Relaxed structures from a DFT study of a Si dangling bond (backed by two Si and one O) near the interface of Al2O3 on Si(001)

They can include metastable forms and reference structures, such as a clean host or a free molecule. Learned potentials proposed many of the starting structures, and made any amorphous part.

A reaction's end (Al54H5O93Si104, net moment 1 μB), relaxed in r2SCAN:
256
Lattice="10.8885 0 0 0 10.8885 0 0.0498 0.3116 31.9149" pbc="T T T"
O 1.442 4.248 0.055
O 4.018 7.082 0.123
Si 8.356 2.585 0.53
Si 0.222 5.296 0.532
Si 5.089 5.905 0.541
Si 6.027 10.289 0.455
Si 7.774 8.672 0.623
Si 10.686 0.441 0.676
H 5.558 1.771 0.733
Si 2.556 3.19 0.706
Si 3.031 8.251 0.723
Si 6.716 1.398 1.719
Si 1.36 6.971 1.813
Si 9.553 4.158 1.879
Si 6.795 6.941 1.856
Si 9.468 9.702 1.876
Si 1.422 1.546 1.958
Si 4.094 4.336 2.008
Si 4.316 9.669 2.003
Si 2.847 0.165 3.231
Si 5.508 2.877 3.232
Si 8.199 5.575 3.183
Si 0.016 8.331 3.181
Si 8.144 0.141 3.315
Si 10.882 2.849 3.323
Si 2.685 5.665 3.315
Si 5.534 8.255 3.378
Si 4.138 1.546 4.624
Si 1.363 4.248 4.647
Si 6.857 4.237 4.599
Si 9.545 6.964 4.567
Si 1.413 9.685 4.55
Si 9.524 1.497 4.661
Si 4.088 6.958 4.679
Si 6.859 9.648 4.705
Si 0.049 0.134 5.953
Si 5.474 0.161 6.001
Si 2.747 2.882 5.981
Si 8.189 2.888 6
Si 5.475 5.579 5.975
Si 10.896 5.618 5.979
Si 2.736 8.344 5.985
Si 8.232 8.293 6.015
Si 1.387 1.504 7.336
Si 4.118 4.23 7.336
Si 1.388 6.97 7.344
Si 9.598 9.673 7.341
Si 6.839 1.519 7.365
Si 9.553 4.248 7.352
Si 6.834 6.939 7.35
Si 4.099 9.687 7.354
Si 2.737 0.146 8.712
Si 8.227 0.146 8.697
Si 0.023 2.867 8.7
Si 5.466 2.885 8.706
Si 2.766 5.597 8.69
Si 8.195 5.594 8.72
Si 0.045 8.328 8.714
Si 5.471 8.315 8.701
Si 4.107 1.513 10.042
Si 1.394 4.234 10.04
Si 6.858 9.672 10.049
Si 9.56 1.507 10.096
Si 6.838 4.23 10.075
Si 4.125 6.942 10.076
Si 9.557 6.984 10.056
Si 1.384 9.677 10.099
Si 5.51 0.181 11.372
Si 2.736 2.851 11.394
Si 8.166 2.857 11.448
Si 0.034 5.616 11.377
Si 5.526 5.612 11.449
Si 2.751 8.295 11.428
Si 8.202 8.321 11.446
Si 0.019 0.14 11.482
Si 4.153 4.176 12.702
Si 9.531 4.291 12.717
Si 4.174 9.687 12.68
Si 1.395 1.519 12.815
Si 6.82 1.483 12.846
Si 1.371 6.934 12.791
Si 6.895 6.965 12.862
Si 9.512 9.68 12.861
Si 2.813 5.518 14.015
Si 10.834 2.941 14.065
Si 5.519 8.421 14.109
Si 2.844 10.989 14.068
Si 5.439 2.86 14.175
Si 8.263 5.569 14.238
Si 10.867 8.274 14.178
Si 8.141 0.145 14.286
Si 4.139 6.972 15.266
Si 1.435 4.189 15.372
Si 1.425 9.674 15.379
Si 9.489 1.657 15.529
Si 6.815 4.193 15.546
Si 4.092 1.468 15.566
Si 9.588 6.937 15.696
Si 6.756 9.678 15.727
Si 0.449 0.605 16.426
Si 2.153 2.281 16.578
Si 2.664 8.138 16.624
Si 5.673 5.902 16.653
Si 0.512 5.803 16.767
Si 7.945 2.727 17.049
Si 7.962 8.094 17.037
Si 5.583 0.426 17.103
O 1.566 7.016 17.175
O 6.84 6.897 17.303
O 6.957 1.38 17.517
H 4.872 5.363 17.769
O 3.597 8.72 17.796
H 0.136 0.318 17.854
O 2.202 2.353 18.241
O 0.429 5.031 18.21
O 8.512 8.748 18.403
O 8.282 3.348 18.478
O 5.186 0.371 18.741
Al 1.617 0.85 19.288
Al 1.073 3.625 19.25
O 1.512 10.025 19.274
Al 7.023 0.885 19.413
Al 3.743 8.269 19.454
O 8.785 0.611 19.603
O 2.517 4.672 19.581
O 5.445 7.623 19.59
O 0.347 2.052 19.682
Al 1.176 6.048 19.748
O 5.442 4.696 19.823
O 7.935 5.619 19.857
Al 8.652 9.637 19.936
Al 6.273 6.163 20.02
O 2.262 7.473 20.002
Al 7.628 3.782 20.147
O 10.704 7.206 20.088
O 6.585 2.293 20.32
O 6.911 10.165 20.323
Al 4.439 0.2 20.427
Al 0.87 8.78 20.351
O 2.895 1.045 20.514
Al 9.834 1.604 20.628
Al 3.921 4.426 20.565
O 0.301 4.678 20.581
Al 9.134 6.635 20.7
O 4.29 9.393 20.711
O 10.183 9.63 20.799
Al 6.035 8.705 20.978
O 8.093 8.111 21.087
O 9.077 3.137 21.16
O 4.146 3.035 21.623
O 6.117 6.626 21.775
O 5.233 0.729 21.932
O 10.622 0.933 22.042
O 3.421 5.496 21.993
Al 2.826 1.907 22.061
Al 5.859 2.498 22.067
O 6.938 4.059 22.053
Al 10.448 4.438 22.144
O 1.393 9.213 22.105
O 9.097 5.693 22.229
O 1.537 3.113 22.377
Al 10.658 10.035 22.512
Al 4.665 6.466 22.744
O 6.233 9.136 22.743
O 7.378 1.669 22.907
Al 8.223 8.446 22.889
Al 6.682 10.93 22.911
Al 8.338 3.119 22.97
Al 2.188 4.645 22.969
O 0.734 5.605 23.055
Al 7.236 5.576 23.094
O 10.012 8.304 23.173
O 8.37 10.219 23.249
O 2.191 0.891 23.333
O 3.996 7.963 23.257
O 10.082 3.171 23.444
Al 2.442 8.77 23.404
Al 0.441 1.811 23.507
Al 10.919 6.993 23.945
O 5.303 2.728 23.965
O 5.501 5.569 23.978
O 7.672 7.147 23.954
O 10.773 10.815 24.242
O 7.964 4.348 24.306
Al 4.997 9.175 24.274
O 3.006 4.129 24.421
O 5.75 10.825 24.504
O 1.48 7.842 24.569
Al 4.766 4.205 24.703
O 3.217 9.756 24.723
Al 9.156 10.483 24.834
Al 2.158 0.443 25.087
Al 5.086 1.42 25.088
O 1.051 2.059 25.293
O 10.264 6.163 25.355
Al 8.886 5.063 25.589
Al 7.417 7.678 25.641
O 5.727 8.28 25.636
O 3.458 1.575 25.7
O 8.572 9.046 25.695
Al 2.328 3.161 25.849
O 8.578 0.612 26.177
Al 2.022 8.442 26.191
O 7.732 6.096 26.44
O 1.454 10.223 26.436
O 4.505 4.341 26.48
O 1.86 4.909 26.544
O 5.886 2.015 26.562
O 3.486 7.429 26.744
O 9.892 4.227 26.805
Al 0.296 5.748 26.91
Al 3.401 5.698 27.055
Al 7.372 1.373 27.164
O 0.821 7.524 27.177
Al 5.195 8.103 27.4
Al 8.245 9.753 27.357
O 2.749 2.891 27.735
Al 4.737 2.863 27.675
O 7.264 8.291 27.672
Al 0.427 10.861 27.742
Al 9.694 2.978 27.982
O 9.954 9.724 27.954
O 7.98 2.657 28.153
Al 7.629 6.594 28.165
O 7.067 10.89 28.203
O 10.632 1.518 28.33
O 5.668 6.547 28.265
O 4.679 9.434 28.332
O 9.454 6.889 28.519
Al 10.661 8.133 28.477
O 0.533 5.235 28.679
O 4.448 1.353 28.783
O 3.329 5.28 28.839
O 5.613 3.781 28.945
Al 1.919 4.195 28.871
O 1.812 10.94 28.937
Al 2.716 1.542 28.953
Al 5.463 10.74 29.092
O 7.973 5.232 29.283
Al 5.012 5.402 29.415
Al 7.299 3.644 29.5
Al 9.826 5.411 29.611
O 9.925 3.517 29.669
O 1.655 2.694 29.894
O 0.576 8.58 29.886
Al 10.859 2.077 30.177
Al 1.408 9.943 30.378
O 5.722 10.815 30.814
O 0.393 0.43 31.029
O 5.515 5.551 31.041
O 7.571 3.174 31.113
O 10.29 6.012 31.167
H 8.269 8.582 31.169
H 3.415 2.893 31.531
O 2.625 9.618 31.509
O 9.784 1.99 31.883

A reaction's end (Al54H5O93Si104, net moment 1 μB), relaxed in r2SCAN:
256
Lattice="10.8885 0 0 0 10.8885 0 0.0498 0.3116 31.9149" pbc="T T T"
O 1.314 4.254 0.08
O 3.996 7.073 0.106
Si 8.348 2.572 0.547
Si 5.08 5.91 0.522
Si 5.992 10.393 0.489
Si 0.133 5.339 0.554
Si 7.714 8.728 0.648
Si 10.667 0.432 0.687
Si 2.428 3.189 0.704
Si 3.015 8.242 0.718
Si 6.84 1.317 1.829
Si 1.342 6.968 1.814
Si 9.5 4.167 1.897
Si 4.061 4.307 1.929
Si 6.761 6.959 1.856
Si 9.464 9.684 1.882
Si 1.375 1.535 1.989
Si 4.284 9.671 1.998
Si 5.473 2.821 3.129
Si 2.812 0.146 3.236
Si 8.15 5.583 3.187
Si 10.89 8.315 3.186
Si 8.176 0.128 3.345
Si 10.843 2.856 3.337
Si 2.676 5.638 3.286
Si 5.506 8.264 3.381
Si 6.8 4.201 4.547
Si 4.125 1.531 4.597
Si 1.352 4.241 4.639
Si 9.523 6.952 4.569
Si 1.385 9.672 4.559
Si 9.519 1.495 4.694
Si 4.065 6.945 4.665
Si 6.851 9.637 4.71
Si 0.038 0.125 5.969
Si 5.459 0.153 5.991
Si 2.74 2.87 5.965
Si 8.146 2.883 5.986
Si 5.449 5.554 5.952
Si 10.881 5.607 5.973
Si 2.714 8.327 5.981
Si 8.215 8.279 6.02
Si 1.384 1.495 7.335
Si 4.098 4.22 7.331
Si 9.527 4.238 7.338
Si 6.814 6.913 7.336
Si 1.367 6.96 7.345
Si 4.083 9.675 7.343
Si 9.578 9.663 7.347
Si 6.814 1.512 7.364
Si 2.728 0.135 8.711
Si 8.207 0.14 8.695
Si 5.446 2.879 8.706
Si 10.893 2.857 8.687
Si 2.747 5.586 8.686
Si 8.18 5.583 8.715
Si 0.028 8.32 8.717
Si 5.455 8.299 8.688
Si 4.093 1.503 10.042
Si 1.374 4.225 10.035
Si 6.84 9.659 10.042
Si 9.547 1.499 10.091
Si 6.823 4.221 10.072
Si 4.109 6.933 10.07
Si 9.54 6.974 10.055
Si 1.371 9.669 10.098
Si 5.497 0.17 11.37
Si 2.718 2.842 11.39
Si 8.154 2.849 11.446
Si 0.018 5.608 11.376
Si 5.512 5.605 11.446
Si 2.738 8.286 11.426
Si 8.187 8.314 11.443
Si 10.895 0.133 11.48
Si 4.138 4.168 12.697
Si 9.517 4.283 12.717
Si 4.161 9.678 12.68
Si 1.382 1.512 12.815
Si 6.809 1.474 12.843
Si 1.358 6.926 12.789
Si 6.881 6.958 12.861
Si 9.499 9.673 12.859
Si 2.801 5.512 14.014
Si 10.823 2.935 14.065
Si 5.508 8.416 14.11
Si 2.833 10.983 14.068
Si 5.428 2.854 14.172
Si 8.251 5.564 14.238
Si 10.857 8.269 14.177
Si 8.131 0.139 14.286
Si 4.129 6.965 15.266
Si 1.425 4.184 15.373
Si 1.415 9.669 15.381
Si 9.481 1.651 15.53
Si 6.804 4.187 15.544
Si 4.084 1.461 15.566
Si 9.579 6.932 15.697
Si 6.747 9.672 15.729
Si 0.441 0.601 16.43
Si 2.146 2.277 16.579
Si 2.656 8.133 16.625
Si 5.664 5.897 16.654
Si 0.505 5.799 16.769
Si 7.939 2.725 17.048
Si 7.955 8.089 17.04
Si 5.578 0.424 17.106
O 1.558 7.013 17.179
O 6.833 6.891 17.305
O 6.953 1.378 17.519
H 4.862 5.359 17.77
O 3.593 8.717 17.794
H 0.128 0.314 17.858
O 2.203 2.352 18.242
O 0.426 5.029 18.214
O 8.506 8.746 18.405
O 8.276 3.35 18.475
O 5.183 0.37 18.744
Al 1.62 0.853 19.292
Al 1.076 3.627 19.253
O 1.516 10.028 19.277
Al 7.023 0.887 19.415
Al 3.745 8.272 19.454
O 8.786 0.613 19.605
O 2.521 4.675 19.58
O 5.447 7.629 19.589
O 0.348 2.054 19.683
Al 1.178 6.051 19.748
O 5.445 4.7 19.825
O 7.937 5.623 19.858
Al 8.653 9.639 19.937
Al 6.275 6.169 20.018
O 2.264 7.476 20.005
Al 7.63 3.785 20.147
O 10.706 7.209 20.09
O 6.587 2.296 20.323
O 6.912 10.167 20.327
Al 4.44 0.202 20.431
Al 0.873 8.783 20.354
O 2.896 1.049 20.52
Al 9.836 1.607 20.63
Al 3.924 4.431 20.567
O 0.308 4.681 20.586
Al 9.137 6.639 20.702
O 4.291 9.394 20.715
O 10.186 9.634 20.801
Al 6.036 8.706 20.982
O 8.098 8.115 21.09
O 9.078 3.141 21.161
O 4.149 3.04 21.624
O 6.118 6.636 21.774
O 5.235 0.733 21.935
O 10.63 0.937 22.042
O 3.424 5.501 21.996
Al 2.832 1.911 22.066
Al 5.862 2.504 22.069
O 6.941 4.064 22.056
Al 10.452 4.444 22.149
O 1.398 9.219 22.109
O 9.1 5.696 22.231
O 1.543 3.117 22.384
Al 10.662 10.041 22.514
Al 4.668 6.473 22.746
O 6.237 9.142 22.747
O 7.381 1.674 22.91
Al 8.229 8.452 22.891
Al 6.686 10.935 22.912
Al 8.342 3.124 22.971
Al 2.19 4.652 22.972
O 0.736 5.612 23.061
Al 7.242 5.581 23.098
O 10.018 8.309 23.178
O 2.201 0.895 23.341
O 3.999 7.969 23.264
O 8.374 10.225 23.251
O 10.087 3.174 23.445
Al 2.447 8.78 23.409
Al 0.447 1.813 23.512
O 5.305 2.737 23.964
O 5.506 5.576 23.979
Al 0.037 7 23.953
O 7.677 7.153 23.955
O 10.776 10.825 24.243
O 7.973 4.354 24.309
Al 5.004 9.182 24.278
O 3.007 4.142 24.427
O 5.757 10.833 24.507
O 1.484 7.853 24.576
Al 4.768 4.213 24.703
O 3.225 9.762 24.731
Al 9.161 10.493 24.836
Al 2.174 0.456 25.096
Al 5.101 1.431 25.092
O 1.063 2.066 25.298
O 10.273 6.169 25.365
Al 8.896 5.066 25.594
Al 7.426 7.684 25.643
O 5.737 8.29 25.641
O 3.474 1.589 25.711
O 8.58 9.054 25.696
Al 2.334 3.175 25.858
O 8.589 0.62 26.185
Al 2.032 8.455 26.195
O 7.739 6.1 26.438
O 1.465 10.238 26.444
O 4.504 4.345 26.481
O 5.909 2.032 26.559
O 1.862 4.92 26.558
O 3.495 7.439 26.747
O 9.897 4.237 26.824
Al 0.297 5.763 26.93
Al 3.406 5.709 27.057
Al 7.387 1.383 27.175
O 0.833 7.537 27.186
Al 5.205 8.111 27.404
Al 8.254 9.762 27.358
O 2.747 2.898 27.747
Al 4.748 2.867 27.67
O 7.28 8.297 27.676
Al 0.439 10.879 27.75
Al 9.708 2.992 28.008
O 9.963 9.741 27.956
O 7.998 2.653 28.18
Al 7.639 6.596 28.161
O 7.075 10.895 28.207
O 10.666 1.544 28.349
O 5.681 6.55 28.252
O 4.695 9.432 28.351
O 9.47 6.887 28.501
Al 10.665 8.147 28.478
O 0.546 5.243 28.703
O 4.461 1.354 28.765
O 3.342 5.292 28.841
O 5.627 3.788 28.938
Al 1.936 4.205 28.881
O 1.822 10.951 28.949
Al 2.735 1.548 28.965
Al 5.476 10.745 29.102
O 7.983 5.234 29.284
Al 5.027 5.41 29.405
Al 7.305 3.648 29.518
Al 9.83 5.426 29.621
O 9.941 3.53 29.697
O 1.707 2.71 29.94
O 0.567 8.593 29.894
Al 10.889 2.096 30.203
Al 1.405 9.953 30.385
O 5.726 10.86 30.824
O 0.399 0.442 31.042
O 5.543 5.575 31.023
O 7.547 3.161 31.137
O 10.219 6.066 31.18
H 8.184 8.656 31.181
H 5.178 2.304 31.296
H 4.546 2.618 31.549
O 2.623 9.618 31.507
O 9.778 1.991 31.893

A reaction's end (Al54H5O93Si104, net moment 1 μB), relaxed in r2SCAN:
256
Lattice="10.8885 0 0 0 10.8885 0 0.0498 0.3116 31.9149" pbc="T T T"
O 1.434 4.242 0.062
O 4.046 7.104 0.142
Si 6.148 10.398 0.448
Si 0.23 5.308 0.535
Si 5.116 5.926 0.542
Si 8.372 2.589 0.553
Si 7.836 8.714 0.61
Si 10.708 0.457 0.692
Si 2.558 3.192 0.71
Si 3.042 8.279 0.691
H 4.031 0.229 1.004
Si 6.885 1.327 1.843
Si 1.389 6.98 1.808
Si 6.808 6.998 1.838
Si 9.55 4.185 1.883
Si 9.521 9.702 1.897
Si 4.252 9.83 1.905
Si 1.429 1.56 1.988
Si 4.109 4.344 1.985
Si 5.501 2.823 3.146
Si 8.184 5.601 3.176
Si 0.041 8.313 3.195
Si 2.774 0.151 3.321
Si 10.884 2.878 3.328
Si 2.712 5.675 3.308
Si 5.535 8.344 3.325
Si 8.222 0.143 3.354
Si 6.835 4.215 4.544
Si 4.138 1.546 4.616
Si 1.378 4.27 4.644
Si 4.105 7.009 4.643
Si 9.545 6.965 4.571
Si 1.377 9.665 4.617
Si 9.562 1.519 4.692
Si 6.87 9.668 4.704
Si 5.476 5.588 5.931
Si 0.042 0.142 5.998
Si 5.478 0.172 6.001
Si 2.758 2.896 5.974
Si 8.179 2.901 5.986
Si 0.012 5.625 5.981
Si 2.744 8.34 6.003
Si 8.227 8.296 6.013
Si 1.404 1.514 7.343
Si 4.121 4.254 7.323
Si 9.55 4.254 7.346
Si 6.834 6.931 7.335
Si 6.838 1.533 7.365
Si 1.389 6.971 7.355
Si 4.106 9.694 7.356
Si 9.578 9.679 7.359
Si 2.746 0.153 8.719
Si 8.215 0.157 8.708
Si 0.022 2.872 8.696
Si 5.465 2.904 8.699
Si 2.766 5.6 8.695
Si 8.197 5.599 8.717
Si 0.043 8.337 8.717
Si 5.475 8.312 8.694
Si 4.111 1.526 10.042
Si 1.391 4.239 10.042
Si 9.56 1.514 10.097
Si 6.838 4.239 10.074
Si 4.125 6.949 10.077
Si 9.556 6.991 10.057
Si 1.384 9.686 10.101
Si 6.851 9.674 10.052
Si 5.507 0.188 11.374
Si 2.733 2.856 11.396
Si 8.165 2.865 11.449
Si 0.031 5.622 11.379
Si 2.749 8.302 11.429
Si 8.2 8.328 11.447
Si 0.018 0.147 11.484
Si 5.525 5.619 11.45
Si 4.151 4.183 12.702
Si 9.528 4.298 12.719
Si 4.169 9.695 12.682
Si 1.393 1.526 12.819
Si 6.82 1.489 12.847
Si 1.369 6.94 12.792
Si 6.893 6.972 12.864
Si 9.51 9.687 12.862
Si 2.81 5.525 14.017
Si 10.831 2.947 14.068
Si 5.516 8.428 14.11
Si 2.841 10.995 14.072
Si 5.436 2.866 14.176
Si 8.26 5.576 14.241
Si 10.865 8.28 14.18
Si 8.139 0.151 14.288
Si 4.135 6.979 15.268
Si 1.432 4.196 15.375
Si 1.421 9.68 15.383
Si 9.486 1.664 15.532
Si 6.811 4.199 15.548
Si 4.088 1.474 15.569
Si 9.585 6.945 15.699
Si 6.753 9.684 15.729
Si 0.446 0.611 16.429
Si 2.149 2.288 16.581
Si 2.66 8.144 16.628
Si 5.669 5.908 16.655
Si 0.508 5.809 16.769
Si 7.958 8.1 17.04
Si 5.579 0.432 17.105
Si 7.941 2.732 17.053
O 1.562 7.021 17.177
O 6.837 6.902 17.304
O 6.952 1.386 17.52
H 4.869 5.369 17.771
O 3.591 8.726 17.8
H 0.133 0.323 17.857
O 2.197 2.359 18.244
O 0.423 5.038 18.214
O 8.505 8.754 18.408
O 8.276 3.354 18.482
O 5.182 0.375 18.744
Al 1.61 0.856 19.29
Al 1.067 3.631 19.253
O 1.503 10.031 19.279
Al 7.016 0.89 19.417
Al 3.737 8.273 19.458
O 8.778 0.615 19.607
O 2.51 4.677 19.586
O 5.439 7.628 19.593
O 0.34 2.058 19.683
O 5.432 4.701 19.827
Al 1.169 6.053 19.753
O 7.927 5.624 19.861
Al 8.644 9.642 19.941
Al 6.264 6.168 20.024
O 2.255 7.478 20.006
O 10.697 7.21 20.094
Al 7.622 3.786 20.151
O 6.578 2.298 20.325
O 6.904 10.17 20.331
Al 4.432 0.205 20.43
Al 0.862 8.785 20.356
O 2.888 1.05 20.517
Al 9.828 1.609 20.63
Al 3.913 4.431 20.571
O 0.294 4.682 20.585
Al 9.127 6.64 20.705
O 4.284 9.397 20.715
O 10.175 9.633 20.804
Al 6.028 8.708 20.983
O 8.085 8.115 21.092
O 9.07 3.142 21.164
O 4.137 3.039 21.628
O 6.109 6.632 21.778
O 5.224 0.734 21.935
O 10.618 0.938 22.042
O 3.413 5.5 22
Al 2.818 1.911 22.065
Al 5.851 2.504 22.072
O 6.931 4.064 22.057
Al 10.442 4.442 22.149
O 1.384 9.216 22.112
O 9.09 5.697 22.234
O 1.531 3.118 22.384
Al 10.648 10.041 22.516
Al 4.657 6.471 22.749
O 6.225 9.141 22.749
O 7.369 1.674 22.912
Al 8.215 8.451 22.895
Al 6.674 10.935 22.912
Al 8.33 3.123 22.974
Al 2.181 4.65 22.977
O 0.726 5.609 23.062
Al 7.229 5.581 23.099
O 10.004 8.308 23.181
O 8.363 10.226 23.243
O 2.182 0.894 23.337
O 3.988 7.967 23.264
O 10.075 3.174 23.448
Al 2.435 8.774 23.41
Al 0.432 1.812 23.512
O 5.296 2.737 23.97
O 5.494 5.575 23.983
Al 10.911 6.996 23.952
O 7.662 7.151 23.959
O 10.759 10.826 24.243
O 7.958 4.352 24.31
Al 4.989 9.182 24.28
O 2.999 4.138 24.432
O 5.746 10.832 24.508
O 1.472 7.846 24.576
Al 4.761 4.212 24.712
O 3.212 9.761 24.725
Al 9.14 10.499 24.832
Al 2.157 0.448 25.089
Al 5.084 1.428 25.093
O 1.047 2.062 25.3
O 10.257 6.166 25.363
Al 8.877 5.066 25.594
Al 7.403 7.681 25.647
O 5.714 8.288 25.646
O 3.455 1.579 25.701
O 8.546 9.062 25.689
Al 2.324 3.164 25.855
O 8.572 0.636 26.171
Al 2.011 8.447 26.198
O 7.721 6.097 26.443
O 1.443 10.228 26.431
O 4.503 4.351 26.489
O 5.881 2.027 26.567
O 1.853 4.912 26.563
O 9.877 4.229 26.815
O 3.477 7.44 26.758
Al 0.284 5.753 26.922
Al 3.398 5.707 27.064
Al 7.368 1.386 27.168
O 0.811 7.53 27.186
Al 5.189 8.111 27.414
Al 8.229 9.758 27.353
O 2.75 2.893 27.737
Al 4.734 2.87 27.686
O 7.26 8.291 27.677
Al 0.409 10.875 27.729
O 9.939 9.733 27.936
Al 9.677 2.987 28
O 7.965 2.658 28.18
Al 7.619 6.59 28.169
O 7.059 10.894 28.192
O 10.615 1.527 28.339
O 5.66 6.548 28.265
O 4.688 9.433 28.368
O 9.445 6.883 28.514
Al 10.637 8.143 28.473
O 0.522 5.233 28.688
O 4.441 1.354 28.788
O 3.324 5.286 28.847
Al 1.914 4.199 28.864
O 1.793 10.947 28.922
Al 2.709 1.543 28.954
O 5.607 3.783 28.964
Al 5.47 10.754 29.105
O 7.964 5.233 29.302
Al 5.007 5.407 29.422
Al 7.29 3.644 29.537
Al 9.82 5.417 29.622
O 9.907 3.522 29.689
O 1.65 2.701 29.89
O 0.517 8.601 29.895
Al 10.857 2.085 30.185
Al 1.389 9.948 30.36
O 5.797 10.889 30.814
O 0.413 0.445 31.044
O 5.528 5.57 31.039
O 7.538 3.164 31.16
O 10.294 6.023 31.172
H 8.347 8.602 31.169
O 2.649 9.575 31.416
H 3.411 2.891 31.531
O 9.795 1.998 31.89
